Relaxed point defects in MgZn7O8 (P3m1)

Each is one defect in a periodic cell, named by the atoms that it adds and removes. Nearby atoms may have rearranged, and its site needn't be the most stable one. Unless it was free, the lattice is the bulk crystal's, which may come from another functional.

O in place of one Mg atom (Mg5O49Zn42, charge -4), loosely relaxed in r2SCAN:
96
Lattice="0 0 10.3981 9.7171 5.6102 0 0 11.2203 0" pbc="T T T"
Zn 1.533 8.681 0.039
Zn 2.969 11.166 0.037
Mg 3.253 5.658 0.051
Mg 6.44 11.184 0.052
O 1.244 10.504 0.868
O 1.605 2.745 1.939
O 8.146 14.07 1.934
O 4.9 2.838 1.974
O 3.24 5.526 2.001
O 6.39 5.638 1.959
O 4.867 8.41 1.992
O 8.028 8.478 1.96
O 9.706 11.168 1.973
O 6.547 11.263 2.002
O 1.686 8.224 2.065
O 3.432 11.256 2.063
Zn 0.128 9.528 2.302
Zn 1.532 11.96 2.309
Zn 3.184 9.38 2.517
Zn 3.226 3.648 2.594
Zn 6.527 3.779 2.556
Zn 1.611 6.425 2.634
Zn 4.782 6.549 2.622
Zn 9.706 9.29 2.557
Zn 6.435 9.415 2.623
Zn 4.953 12.22 2.639
Zn 8.168 12.213 2.591
Zn 7.878 6.673 2.678
O 9.479 5.748 2.854
O 6.442 3.761 4.543
O 0.004 9.282 4.535
O 3.269 9.334 4.525
O 9.682 9.371 4.545
O 1.684 12.185 4.533
O 3.25 3.766 4.573
O 1.613 6.465 4.61
O 4.775 6.535 4.6
O 6.445 9.429 4.601
O 8.08 12.135 4.57
O 4.924 12.2 4.615
O 7.897 6.661 4.722
Mg 9.658 5.645 4.837
Zn 1.609 2.786 5.108
Zn 1.616 8.399 5.073
Zn 3.251 11.231 5.083
Zn 8.107 14.045 5.107
Zn 4.837 2.82 5.246
Zn 4.861 8.413 5.189
Zn 9.693 11.232 5.245
Mg 3.203 5.589 5.262
Zn 6.396 5.604 5.254
Zn 8.062 8.49 5.255
Mg 6.48 11.263 5.263
O 9.687 5.63 6.915
O 1.661 8.423 7.046
O 1.569 2.9 7.065
O 3.255 11.183 7.055
O 7.988 14.027 7.063
O 4.79 2.797 7.218
O 3.203 5.622 7.214
O 6.433 5.589 7.216
O 4.9 8.393 7.163
O 8.096 8.468 7.217
O 6.456 11.247 7.215
O 9.69 11.287 7.217
Zn 1.557 0.926 7.616
Zn 9.695 15.021 7.612
Zn 3.239 9.349 7.745
Zn 6.436 3.719 7.818
Zn 0.002 3.791 7.818
Zn 8.141 6.522 7.769
Zn 3.157 3.726 7.873
Zn 4.831 6.542 7.854
Zn 1.586 6.664 7.895
Zn 6.469 9.377 7.854
Zn 4.751 12.127 7.891
Zn 8.075 12.242 7.875
O 2.105 1.291 9.372
O 9.659 14.343 9.362
O 8.008 6.597 9.677
O 3.318 9.304 9.687
O -0.001 3.791 9.788
O 3.28 3.844 9.824
O 4.859 6.535 9.815
O 1.675 6.551 9.833
O 6.486 9.355 9.815
O 4.876 12.103 9.832
O 8.024 12.07 9.825
O 6.437 14.934 9.79
Zn 8.1 14.028 10.345
Zn 1.618 2.81 10.35
Zn 6.542 5.61 10.365
Zn 0.023 5.703 10.376
Zn 4.877 8.404 10.396
Zn 8.13 8.361 10.366
Zn 4.793 13.959 10.377

O in place of one Mg atom (Mg5O49Zn42, charge +1, atomic moments summing to 0.9 μB), loosely relaxed in r2SCAN:
96
Lattice="0 0 10.3981 9.7171 5.6102 0 0 11.2203 0" pbc="T T T"
Zn 1.641 8.448 0.01
Zn 4.863 8.417 0.025
Zn 8.052 13.99 0.015
Zn 6.362 5.524 0.065
Zn 8.145 8.561 0.062
O 1.624 2.838 1.965
O 4.857 2.815 1.97
O 3.237 5.631 1.955
O 6.474 5.622 1.994
O 1.612 8.427 1.97
O 4.856 8.42 1.995
O 8.093 8.416 1.988
O 3.247 11.225 1.966
O 6.473 11.219 1.953
O 9.712 11.224 1.97
O 8.082 14.021 1.974
O 9.694 5.642 2.193
Zn 1.643 0.97 2.55
Zn 0.013 3.751 2.618
Zn 3.245 3.764 2.603
Zn 1.614 6.553 2.606
Zn 4.837 6.555 2.628
Zn 3.232 9.365 2.606
Zn 6.464 9.369 2.621
Zn 8.089 12.146 2.607
Zn 4.86 12.164 2.605
Zn 6.471 14.954 2.62
Zn 9.7 14.96 2.566
Zn 8.061 6.569 2.661
O 1.631 0.946 4.544
O 6.466 3.748 4.59
O 3.235 3.767 4.576
O 1.626 6.539 4.58
O 4.84 6.539 4.601
O 8.081 6.552 4.642
O 3.239 9.351 4.579
O 6.481 9.372 4.593
O 9.708 9.355 4.589
O 8.073 12.148 4.58
O 4.871 12.153 4.579
O 9.711 14.95 4.559
Mg 0.022 11.216 5.099
Zn 1.63 2.801 5.179
Zn 4.831 2.801 5.187
Mg 3.227 5.613 5.213
Zn 6.454 5.611 5.222
Zn 1.613 8.412 5.178
Zn 4.868 8.419 5.188
Zn 8.087 8.433 5.217
Zn 3.238 11.233 5.182
Mg 6.469 11.229 5.214
Zn 9.707 11.244 5.186
Zn 8.097 14.021 5.178
O 0.032 11.198 7.083
O 1.619 2.794 7.159
O 4.848 2.798 7.173
O 3.237 5.61 7.182
O 6.485 5.606 7.228
O 1.624 8.417 7.166
O 4.863 8.411 7.175
O 8.103 8.397 7.223
O 3.232 11.215 7.164
O 6.472 11.212 7.183
O 9.715 11.232 7.173
O 8.093 14.023 7.165
Zn 8.149 6.506 7.621
Zn 0.003 9.358 7.731
Zn 3.23 3.729 7.803
Zn 0.022 3.752 7.762
Zn 1.617 6.552 7.799
Zn 4.848 6.552 7.804
Zn 6.469 9.346 7.804
Zn 3.245 9.353 7.786
Zn 1.607 12.14 7.796
Zn 4.841 12.15 7.802
Zn 8.093 12.154 7.802
Zn 6.467 14.931 7.787
O 1.695 1.007 9.726
O 9.682 14.795 9.686
O 0.016 3.762 9.752
O 3.24 3.78 9.779
O 8.251 6.418 9.816
O 4.873 6.546 9.79
O 1.623 6.581 9.78
O 6.5 9.322 9.79
O 3.253 9.35 9.771
O 4.854 12.136 9.779
O 8.072 12.132 9.781
O 6.467 14.946 9.772
O 9.306 5.734 10.269
Zn 1.628 2.815 10.391
Zn 0.008 5.645 10.39
Mg 3.227 5.632 10.39
Zn 3.207 11.223 10.392
Mg 6.457 11.206 10.389
Zn 4.819 14.001 10.387

O in place of one Mg atom (Mg5O49Zn42, charge -1, atomic moments summing to 0.9 μB), loosely relaxed in r2SCAN:
96
Lattice="0 0 10.3981 9.7171 5.6102 0 0 11.2203 0" pbc="T T T"
Zn 6.356 5.503 0.043
Mg 3.226 5.63 0.008
Zn 0.021 5.687 0
Zn 4.884 8.415 0.011
Zn 8.148 8.558 0.001
Mg 6.476 11.23 0.009
O 8.632 5.827 0.188
O 1.63 2.819 1.964
O 0.002 5.606 1.984
O 3.244 5.609 1.968
O 6.433 5.6 2.003
O 1.644 8.388 1.962
O 4.875 8.408 1.991
O 8.107 8.404 1.952
O 3.272 11.212 1.957
O 6.491 11.199 1.97
O 4.861 14.014 1.979
O 8.09 14.013 1.963
Zn 8.114 6.503 2.498
Zn 0.014 3.731 2.603
Zn 3.247 3.74 2.601
Zn 1.625 6.533 2.61
Zn 4.836 6.552 2.639
Zn 0.016 9.277 2.595
Zn 6.493 9.335 2.617
Zn 3.24 9.354 2.587
Zn 4.873 12.142 2.604
Zn 1.675 12.173 2.568
Zn 8.098 12.151 2.603
Zn 6.484 14.938 2.614
O 0.043 11.185 2.67
O 0.004 3.749 4.579
O 3.258 3.767 4.576
O 1.649 6.518 4.583
O 4.829 6.537 4.607
O 8.028 6.584 4.579
O 0.012 9.239 4.613
O 3.261 9.337 4.564
O 6.482 9.375 4.589
O 4.897 12.141 4.577
O 8.083 12.131 4.577
O 1.715 12.201 4.593
O 6.476 14.946 4.587
Mg 0.021 11.209 4.853
Zn 1.642 2.808 5.195
Zn 0.005 5.633 5.191
Mg 3.239 5.6 5.23
Zn 6.471 5.608 5.181
Zn 1.647 8.398 5.21
Zn 4.881 8.41 5.199
Zn 8.099 8.417 5.19
Zn 3.259 11.214 5.195
Mg 6.487 11.221 5.217
Zn 4.841 14.004 5.192
Zn 8.104 14.003 5.214
O 0.024 11.217 6.94
O 1.616 2.822 7.162
O 4.843 2.8 7.172
O -0.001 5.631 7.174
O 3.241 5.61 7.19
O 6.479 5.603 7.182
O 1.648 8.419 7.178
O 4.878 8.411 7.181
O 8.107 8.42 7.195
O 3.26 11.201 7.16
O 6.486 11.229 7.178
O 8.094 14.033 7.182
Zn 8.17 6.502 7.583
Zn 3.224 3.725 7.826
Zn 0.022 3.758 7.789
Zn 4.866 6.547 7.807
Zn 1.616 6.567 7.816
Zn 0.019 9.424 7.756
Zn 3.252 9.355 7.81
Zn 6.481 9.361 7.801
Zn 1.581 12.121 7.766
Zn 4.84 12.152 7.816
Zn 8.104 12.179 7.826
Zn 6.471 14.943 7.784
O 1.732 1.014 9.665
O 7.938 6.685 9.657
O 9.716 14.854 9.67
O 0.037 3.806 9.768
O 3.253 3.787 9.795
O 4.843 6.547 9.787
O 1.649 6.571 9.785
O 3.276 9.342 9.783
O 6.487 9.374 9.781
O 4.882 12.129 9.783
O 8.079 12.149 9.797
O 6.443 14.921 9.76
Zn 1.621 2.764 10.37
Zn 1.6 8.486 10.373
Zn 3.178 11.233 10.362
Zn 4.814 13.98 10.388
Zn 8.125 14.076 10.37

O in place of one Mg atom (Mg5O49Zn42, charge -3, atomic moments summing to 0.9 μB), loosely relaxed in r2SCAN:
96
Lattice="0 0 10.3981 9.7171 5.6102 0 0 11.2203 0" pbc="T T T"
Mg 3.228 5.651 0.033
Zn 1.533 8.62 0.043
Zn 3.014 11.192 0.037
Mg 6.437 11.211 0.033
O 1.117 10.566 0.91
O 1.618 2.758 1.944
O 8.137 14.05 1.946
O 4.893 2.827 1.972
O 3.24 5.547 1.989
O 6.419 5.625 1.954
O 1.684 8.261 2.044
O 4.881 8.402 1.98
O 8.056 8.46 1.953
O 3.398 11.24 2.039
O 9.714 11.179 1.972
O 6.532 11.251 1.989
Zn 0.099 9.447 2.39
Zn 1.584 12.021 2.387
Zn 3.224 9.358 2.535
Zn 3.237 3.674 2.595
Zn 6.521 3.767 2.561
Zn 1.616 6.446 2.633
Zn 4.81 6.538 2.61
Zn 7.928 6.645 2.634
Zn 9.716 9.299 2.56
Zn 6.46 9.395 2.61
Zn 4.938 12.205 2.63
Zn 8.153 12.19 2.595
O 9.547 5.71 2.812
O 6.449 3.753 4.545
O 0.011 9.27 4.526
O 3.27 9.334 4.53
O 9.692 9.371 4.545
O 1.695 12.188 4.526
O 3.254 3.766 4.572
O 1.621 6.478 4.605
O 4.795 6.536 4.589
O 6.456 9.411 4.589
O 8.083 12.131 4.573
O 4.918 12.188 4.603
O 7.939 6.638 4.663
Mg 9.681 5.632 4.856
Zn 1.615 2.796 5.116
Zn 1.625 8.398 5.107
Zn 3.256 11.228 5.107
Zn 8.104 14.035 5.116
Zn 4.842 2.815 5.237
Mg 3.217 5.595 5.248
Zn 6.418 5.605 5.24
Zn 4.871 8.41 5.194
Zn 8.075 8.471 5.24
Mg 6.481 11.248 5.248
Zn 9.699 11.232 5.238
O 9.69 5.627 6.907
O 1.584 2.874 7.08
O 1.65 8.419 7.077
O 3.252 11.193 7.078
O 8.022 14.024 7.08
O 4.809 2.798 7.212
O 3.208 5.623 7.203
O 6.443 5.597 7.2
O 4.874 8.407 7.172
O 8.092 8.454 7.201
O 6.452 11.242 7.203
O 9.698 11.269 7.213
Zn 1.558 0.92 7.634
Zn 9.701 15.023 7.633
Zn 3.177 3.732 7.845
Zn 6.456 3.728 7.807
Zn 0.001 3.767 7.808
Zn 4.842 6.546 7.837
Zn 8.155 6.513 7.78
Zn 3.225 9.358 7.775
Zn 6.47 9.366 7.837
Zn 8.073 12.216 7.847
Zn 1.597 6.631 7.879
Zn 4.774 12.132 7.879
O 1.949 1.198 9.453
O 9.658 14.541 9.452
O 7.975 6.617 9.678
O 3.272 9.329 9.736
O 6.42 3.719 9.781
O 3.243 3.826 9.804
O 4.832 6.541 9.8
O 1.647 6.581 9.832
O 6.469 9.378 9.8
O 9.707 9.414 9.781
O 4.841 12.114 9.831
O 8.026 12.113 9.806
Zn 1.593 2.805 10.352
Zn 6.518 5.615 10.356
Zn 0 5.701 10.378
Zn 4.873 8.408 10.383
Zn 8.115 8.38 10.354
Zn 4.784 13.98 10.377
Zn 8.088 14.054 10.354

O in place of one Zn atom (Mg6O49Zn41, charge -2), loosely relaxed in r2SCAN:
96
Lattice="0 0 10.3981 9.7171 5.6102 0 0 11.2203 0" pbc="T T T"
Zn 6.482 5.616 0.035
Zn 1.613 8.425 0.02
Zn 4.862 8.422 0.042
Mg 6.486 11.218 0.019
Zn 9.705 11.247 0.001
Zn 8.105 14.015 0.026
Mg 9.7 16.818 0.001
O 1.589 2.781 1.767
O 3.22 5.607 1.913
O 9.677 5.589 1.944
O 0.005 5.625 1.964
O 6.448 5.594 2.01
O 1.622 8.422 1.997
O 4.842 8.4 2.013
O 8.06 8.371 1.952
O 3.264 11.214 1.959
O 6.494 11.202 1.978
O 4.865 14.003 1.95
O 8.1 14.001 1.999
Zn 3.156 3.689 2.427
Zn 0.03 3.691 2.55
Zn 1.608 0.982 2.574
Zn 1.621 6.534 2.606
Zn 4.811 6.518 2.634
Zn 8.088 6.526 2.617
Zn 6.488 9.326 2.625
Zn 3.233 9.378 2.643
Zn 4.864 12.144 2.603
Zn 6.469 14.935 2.606
Zn 9.715 14.969 2.621
Zn 8.118 12.124 2.654
O 3.614 3.845 4.34
O 9.469 9.448 4.422
O 1.597 11.943 4.449
O 4.804 6.519 4.612
O 8.067 6.504 4.589
O 1.632 6.557 4.578
O 3.249 9.332 4.606
O 6.427 9.32 4.588
O 4.903 12.092 4.577
O 8.077 12.156 4.615
O 6.535 14.948 4.577
O 9.701 14.956 4.59
Mg 0.005 0.014 5.167
Zn 0.04 5.543 5.166
Zn 6.436 5.593 5.192
Zn 1.611 8.428 5.186
Zn 4.843 8.382 5.219
Zn 8.109 8.39 5.171
Mg 6.505 11.163 5.198
Zn 3.194 11.276 5.169
Zn 4.96 13.929 5.2
Zn 8.128 14.001 5.224
Mg 3.18 5.569 5.268
O 2.588 3.65 5.479
O 9.696 16.81 7.138
O 6.476 5.612 7.183
O 3.267 5.711 7.241
O 1.608 8.432 7.179
O 4.861 8.424 7.202
O 8.056 8.411 7.166
O 3.254 11.212 7.168
O 6.485 11.218 7.163
O 9.715 11.251 7.163
O 4.911 14.005 7.164
O 8.095 14.031 7.206
Zn 3.19 3.726 7.578
O 1.543 2.778 7.811
Zn 6.475 3.752 7.82
Zn 8.108 6.55 7.783
Zn 1.609 6.56 7.812
Zn 3.236 9.348 7.793
Zn 6.466 9.359 7.812
Zn 9.655 9.383 7.768
Zn 1.61 12.108 7.769
Zn 4.856 12.151 7.802
Zn 8.095 12.158 7.8
Zn 9.712 14.967 7.809
Zn 4.891 6.569 7.851
O 3.318 3.791 9.724
O 8.098 6.529 9.764
O 1.616 6.561 9.787
O 4.875 6.56 9.824
O 3.244 9.327 9.775
O 6.449 9.372 9.785
O 9.608 9.411 9.795
O 1.607 12.032 9.792
O 4.885 12.135 9.778
O 8.067 12.165 9.776
O 6.501 14.969 9.794
O 9.708 14.958 9.786
Zn 1.62 2.801 10.048
Mg 3.241 5.614 10.342
Zn 4.843 2.804 10.358
Zn 8.065 8.403 10.389
Zn 3.245 11.214 10.392

O in place of one Zn atom (Mg6O49Zn41, charge -4), relaxed in r2SCAN:
96
Lattice="0 0 10.3981 9.7171 5.6102 0 0 11.2203 0" pbc="T T T"
Zn 1.603 2.8 0.027
Zn 1.601 8.385 0.043
Zn 4.875 8.373 0.031
Zn 8.028 8.421 0.048
Mg 9.7 16.805 0.046
Mg 3.243 5.522 0.082
Zn 6.459 5.501 0.062
Zn 9.635 11.241 0.054
O 4.799 3.336 1.592
O 6.812 10.963 1.611
O 3.119 11.156 1.868
O 8.156 14.05 1.868
O 1.576 2.813 1.999
O 6.506 5.578 2.013
O 9.701 5.606 1.993
O 3.18 5.664 2.025
O 1.605 8.408 2.005
O 4.859 8.367 2
O 8.111 8.354 2.005
O 9.693 11.254 2.006
Zn 3.245 3.705 2.567
Zn 4.878 6.472 2.598
Zn 8.079 6.51 2.631
Zn 1.562 6.554 2.638
Zn 3.254 9.393 2.556
Zn 6.463 9.393 2.55
Zn 9.666 9.397 2.588
Zn 1.662 12.136 2.58
Zn 9.696 14.951 2.602
Zn 7.844 12.191 2.656
Zn 6.388 14.718 2.667
O 6.245 12.968 3.673
O 3.277 3.703 4.548
O 3.145 9.296 4.546
O 6.449 9.45 4.544
O 1.504 0.877 4.564
O 0.072 3.686 4.568
O 1.726 6.495 4.607
O 4.836 6.635 4.577
O 8.118 6.662 4.6
O 9.673 14.947 4.581
O 6.511 4.035 4.692
O 8.327 12.021 4.691
Mg 6.42 11.426 4.999
Zn 4.977 13.894 4.983
Zn 7.947 13.937 5.018
Zn 1.686 2.728 5.166
Mg 3.329 5.563 5.173
Mg 9.616 5.584 5.192
Zn 1.537 8.347 5.188
Zn 4.833 8.51 5.158
Zn 8.082 8.541 5.164
Zn 0.159 5.524 5.253
Zn 6.478 5.823 5.254
Zn 3.016 11.1 5.289
O 4.62 12.016 5.432
O 4.868 2.902 7.133
O 3.255 5.614 7.137
O 6.576 11.189 7.106
O 8.11 14.029 7.068
O 1.597 2.766 7.155
O 0.091 5.549 7.232
O 9.634 5.601 7.157
O 6.47 5.712 7.231
O 1.577 8.338 7.179
O 4.825 8.396 7.152
O 8.111 8.412 7.154
O 3.007 11.079 7.324
Zn 4.788 12.123 7.457
Zn 3.24 3.716 7.733
Zn 6.5 3.773 7.655
Zn 6.462 9.364 7.693
Zn 8.149 12.158 7.657
Zn 0 3.703 7.841
Zn 9.689 14.939 7.761
Zn 1.518 0.926 7.858
Zn 1.661 6.501 7.878
Zn 4.831 6.547 7.862
Zn 8.083 6.582 7.874
Zn 3.195 9.255 7.853
O 4.844 12.118 9.538
O 8.116 12.166 9.638
O 6.522 14.948 9.634
O 3.143 3.741 9.686
O 6.44 9.279 9.663
O 0.033 9.366 9.74
O 1.555 0.936 9.817
O 1.634 6.497 9.844
O 4.828 6.482 9.83
O 8.087 6.522 9.836
O 3.241 9.285 9.814
O 9.669 9.339 9.811
Mg 6.47 11.203 10.182
Zn 4.845 13.957 10.209
Zn 8.098 14.004 10.332
Zn 3.283 11.243 10.361

O in place of one Zn atom (Mg6O49Zn41, charge -1, atomic moments summing to 0.9 μB), loosely relaxed in r2SCAN:
96
Lattice="0 0 10.3981 9.7171 5.6102 0 0 11.2203 0" pbc="T T T"
Zn 6.478 5.616 0.007
Zn 4.868 8.409 0.026
Zn 8.082 8.408 0.002
Mg 6.485 11.207 0.007
Zn 9.709 11.244 -0.001
Zn 8.106 14.013 0.009
O 1.591 2.771 1.821
O 9.687 5.593 1.942
O 0.006 5.62 1.971
O 3.221 5.603 1.961
O 6.458 5.6 1.99
O 1.626 8.427 1.977
O 4.86 8.397 2.002
O 8.089 8.389 1.973
O 3.258 11.216 1.957
O 6.49 11.196 1.968
O 4.872 13.996 1.983
O 8.102 14.01 1.988
Zn 3.184 3.684 2.374
Zn 1.608 0.957 2.612
Zn 0.038 3.707 2.571
Zn 4.834 6.527 2.629
Zn 8.099 6.529 2.61
Zn 1.608 6.558 2.607
Zn 6.492 9.328 2.619
Zn 0.006 9.362 2.615
Zn 3.245 9.369 2.618
Zn 4.865 12.119 2.605
Zn 8.103 12.134 2.62
Zn 6.485 14.949 2.598
O 3.47 3.801 4.415
O 9.592 9.446 4.483
O 1.607 11.948 4.488
O 4.813 6.503 4.604
O 8.085 6.517 4.585
O 1.617 6.591 4.576
O 3.271 9.318 4.585
O 6.485 9.314 4.59
O 4.902 12.092 4.582
O 8.065 12.154 4.59
O 6.479 14.958 4.578
O 9.685 14.96 4.586
Mg 0.007 0.011 5.182
Zn 0.017 5.613 5.175
Mg 3.166 5.623 5.241
Zn 6.463 5.615 5.203
Zn 4.875 8.379 5.197
Zn 8.154 8.39 5.179
Zn 1.61 8.463 5.186
Zn 3.205 11.245 5.175
Mg 6.503 11.161 5.208
Zn 4.96 13.911 5.214
Zn 8.106 14.009 5.199
O 2.287 3.68 5.252
O 4.854 2.808 7.164
O 3.255 5.648 7.201
O 6.48 5.608 7.186
O 1.611 8.423 7.178
O 4.863 8.411 7.182
O 8.081 8.415 7.167
O 3.253 11.206 7.17
O 6.474 11.216 7.172
O 9.714 11.249 7.165
O 8.08 14.023 7.183
O 9.696 16.811 7.152
O 1.602 2.803 7.708
Zn 6.472 3.746 7.811
Zn 3.234 3.765 7.778
Zn 1.61 6.556 7.812
Zn 4.878 6.556 7.82
Zn 8.108 6.552 7.799
Zn 3.241 9.344 7.793
Zn 6.473 9.345 7.81
Zn 9.687 9.379 7.772
Zn 1.613 12.124 7.75
Zn 4.847 12.149 7.806
Zn 8.092 12.153 7.803
Zn 9.704 14.958 7.801
O 3.299 3.78 9.82
O 4.858 6.547 9.795
O 8.099 6.534 9.776
O 1.626 6.551 9.785
O 3.25 9.328 9.773
O 6.462 9.357 9.783
O 9.643 9.396 9.792
O 1.606 12.058 9.774
O 4.881 12.134 9.778
O 8.072 12.156 9.777
O 6.488 14.959 9.785
O 9.706 14.957 9.777
Zn 1.605 2.779 10.138
Mg 3.239 5.629 10.389
Zn 1.612 8.425 10.394
Zn 3.237 11.215 10.389
Zn 4.865 13.999 10.382
Mg 9.706 16.816 10.393

O in place of one Zn atom (Mg6O49Zn41, charge -3, atomic moments summing to 0.9 μB), relaxed in r2SCAN:
96
Lattice="0 0 10.3981 9.7171 5.6102 0 0 11.2203 0" pbc="T T T"
Zn 1.608 2.799 0
Zn 1.608 8.394 0.036
Zn 4.867 8.378 0.002
Zn 8.036 8.42 0.041
Zn 9.648 11.239 0.048
Mg 9.706 16.82 0.035
Mg 3.235 5.543 0.05
Zn 6.463 5.526 0.06
O 4.773 3.261 1.646
O 6.803 10.967 1.657
O 3.109 11.147 1.878
O 1.556 2.811 1.976
O 6.487 5.557 2.016
O 9.686 5.595 1.984
O 3.174 5.659 1.999
O 8.098 8.342 2
O 1.59 8.41 2
O 4.85 8.357 1.976
O 9.687 11.256 2.007
O 8.101 14.016 1.96
Zn 3.252 9.381 2.547
Zn 3.206 3.717 2.563
Zn 4.863 6.471 2.588
Zn 8.064 6.496 2.624
Zn 1.566 6.557 2.625
Zn 6.449 9.365 2.552
Zn 9.653 9.389 2.573
Zn 1.647 12.138 2.559
Zn 9.689 14.953 2.606
Zn 7.881 12.149 2.661
Zn 6.354 14.724 2.661
O 6.045 12.807 3.651
O 3.279 3.721 4.549
O 3.19 9.3 4.543
O 6.469 9.424 4.547
O 1.53 0.908 4.553
O 0.048 3.718 4.562
O 6.535 3.933 4.646
O 1.702 6.517 4.601
O 4.851 6.591 4.574
O 8.115 6.619 4.599
O 8.285 12.106 4.646
O 9.711 14.977 4.588
Mg 6.459 11.363 5.042
Zn 4.96 13.94 5.022
Zn 8.049 13.995 5.111
Zn 1.672 2.765 5.156
Zn 0.118 5.562 5.233
Mg 3.303 5.581 5.172
Mg 9.654 5.609 5.202
Zn 6.485 5.746 5.234
Zn 1.575 8.375 5.193
Zn 4.86 8.467 5.156
Zn 8.092 8.495 5.168
Zn 3.047 11.118 5.224
O 4.664 12.051 5.368
O 1.603 2.786 7.143
O 4.876 2.892 7.12
O 3.245 5.621 7.135
O 4.84 8.398 7.146
O 6.569 11.193 7.101
O 8.116 14.037 7.117
O 0.061 5.576 7.209
O 9.664 5.605 7.167
O 6.478 5.678 7.211
O 1.586 8.367 7.182
O 8.114 8.411 7.156
O 3.076 11.115 7.253
Zn 4.816 12.133 7.498
Zn 3.246 3.727 7.734
Zn 6.495 3.763 7.721
Zn 6.471 9.358 7.715
Zn 8.133 12.164 7.713
Zn 1.56 0.938 7.827
Zn 0.003 3.722 7.825
Zn 4.841 6.544 7.833
Zn 3.215 9.281 7.829
Zn 9.703 14.954 7.803
Zn 1.646 6.517 7.859
Zn 8.088 6.574 7.859
O 4.849 12.123 9.556
O 3.16 3.746 9.686
O 6.445 9.297 9.68
O 8.103 12.174 9.68
O 6.515 14.944 9.684
O 1.57 0.932 9.786
O 1.624 6.509 9.826
O 4.834 6.488 9.805
O 8.086 6.525 9.823
O 3.235 9.303 9.788
O 9.674 9.345 9.796
O 0.009 9.361 9.78
Mg 6.462 11.208 10.225
Zn 4.833 13.958 10.242
Zn 3.283 11.248 10.379
Zn 8.089 14.007 10.393

O in place of one Zn atom (Mg6O49Zn41, charge +1, atomic moments summing to 0.9 μB), loosely relaxed in r2SCAN:
96
Lattice="0 0 10.3981 9.7171 5.6102 0 0 11.2203 0" pbc="T T T"
Zn 4.87 8.407 0.005
O 1.829 2.685 1.894
O 3.282 5.633 1.94
O 0.002 5.852 1.896
O 4.889 2.842 1.964
O 6.53 5.673 1.987
O 1.665 8.425 1.964
O 4.938 8.43 1.992
O 0.028 11.207 1.959
O 3.275 11.195 1.967
O 6.479 11.258 1.959
O 8.092 14.07 1.969
O 8.253 8.509 2.447
Zn 3.249 3.771 2.571
Zn 6.486 3.779 2.594
Zn 1.655 6.538 2.57
Zn 4.881 6.558 2.613
Zn 0.032 9.319 2.588
Zn 3.273 9.343 2.595
Zn 1.65 12.13 2.591
Zn 4.844 12.201 2.59
Zn 8.092 12.195 2.593
Zn 8.169 6.434 2.692
Zn 6.411 9.476 2.695
O 9.426 9.18 2.895
O 9.536 9.248 4.431
O 6.45 3.734 4.572
O 3.202 3.753 4.553
O 1.616 6.511 4.553
O 4.84 6.537 4.588
O 8.087 6.48 4.647
O 3.216 9.335 4.574
O 6.413 9.38 4.648
O 1.578 12.106 4.568
O 8.04 12.144 4.571
O 4.839 12.155 4.569
O 9.701 14.946 4.568
Zn 1.641 2.742 5.102
Zn 9.682 11.276 5.107
Zn 4.822 2.802 5.182
Mg 3.226 5.602 5.182
Zn 6.43 5.578 5.239
Zn 1.595 8.39 5.182
Zn 4.805 8.393 5.238
Zn 3.231 11.211 5.186
Mg 6.436 11.247 5.233
Zn 8.079 14.024 5.186
Mg 9.714 16.782 5.232
Zn 7.91 8.311 5.262
O 1.588 2.8 7.072
O 3.227 5.6 7.14
O 9.704 11.2 7.076
O 4.84 2.8 7.161
O 6.464 5.605 7.213
O 1.6 8.405 7.16
O 4.839 8.406 7.211
O 8.076 8.41 7.214
O 3.228 11.214 7.166
O 6.46 11.222 7.189
O 8.083 14.016 7.164
O 9.709 16.816 7.188
Zn 0.015 3.751 7.742
Zn 1.615 0.939 7.779
Zn 3.21 3.728 7.761
Zn 1.606 6.532 7.763
Zn 4.828 6.529 7.813
Zn 8.094 6.51 7.809
Zn 3.205 9.347 7.804
Zn 6.433 9.366 7.811
Zn 8.101 12.147 7.78
Zn 4.833 12.161 7.813
Zn 6.462 14.938 7.803
Zn 9.7 14.936 7.808
O 1.61 0.932 9.748
O 0.038 3.765 9.734
O 3.234 3.76 9.731
O 1.635 6.539 9.732
O 8.091 12.147 9.748
O 6.482 3.75 9.78
O 4.86 6.545 9.787
O 8.125 6.562 9.818
O 3.253 9.345 9.781
O 0.001 9.357 9.78
O 6.502 9.37 9.819
O 4.863 12.162 9.784
Zn 8.138 8.443 10.163
Zn 1.637 2.802 10.391
Zn 4.838 2.819 10.379
Zn 0.008 5.633 10.391
Mg 3.24 5.612 10.368
Zn 6.478 5.618 10.396
Zn 1.617 8.401 10.378
Mg 0.021 11.211 10.392
Zn 3.235 11.229 10.385
Mg 6.478 11.248 10.393
Zn 8.104 14.014 10.387
